Relaxed structures: Fm-3m Co(100) on P43212 ZnP2(001)

4 cells of Co(100) on 1 of ZnP2(001), with [01-1] along [100]; the film is strained by +1.7% and +1.7% in the plane and −1.9% along its normal. The learned potential PET-MAD placed the film on the substrate, for up to three pairs of terminations. DFT then relaxed up to 6 Å on each side of the interface, with the rest of the substrate held and the rest of the film rigid, and the same atoms of each slab alone.

The strained slab of Fm-3m Co(100) alone (Co28), relaxed in r2SCAN+rVV10:
28
Lattice="5.0366 0 0 0 5.0366 0 0 0 24" pbc="T T F"
Co 0.037 2.511 6.904
Co 2.555 2.511 6.904
Co 0.037 5.03 6.904
Co 2.555 5.03 6.904
Co 1.296 1.252 8.57
Co 3.815 1.252 8.57
Co 1.296 3.77 8.57
Co 3.815 3.77 8.57
Co 0.037 2.511 10.287
Co 2.555 2.511 10.287
Co 0.037 5.03 10.287
Co 2.555 5.03 10.287
Co 1.296 1.252 12
Co 3.815 1.252 12
Co 1.296 3.77 12
Co 3.815 3.77 12
Co 0.037 2.511 13.719
Co 2.555 2.511 13.719
Co 0.037 5.03 13.719
Co 2.555 5.03 13.719
Co 1.296 1.252 15.437
Co 3.815 1.252 15.437
Co 1.296 3.77 15.437
Co 3.815 3.77 15.437
Co 0.037 2.511 17.156
Co 2.555 2.511 17.156
Co 0.037 5.03 17.156
Co 2.555 5.03 17.156
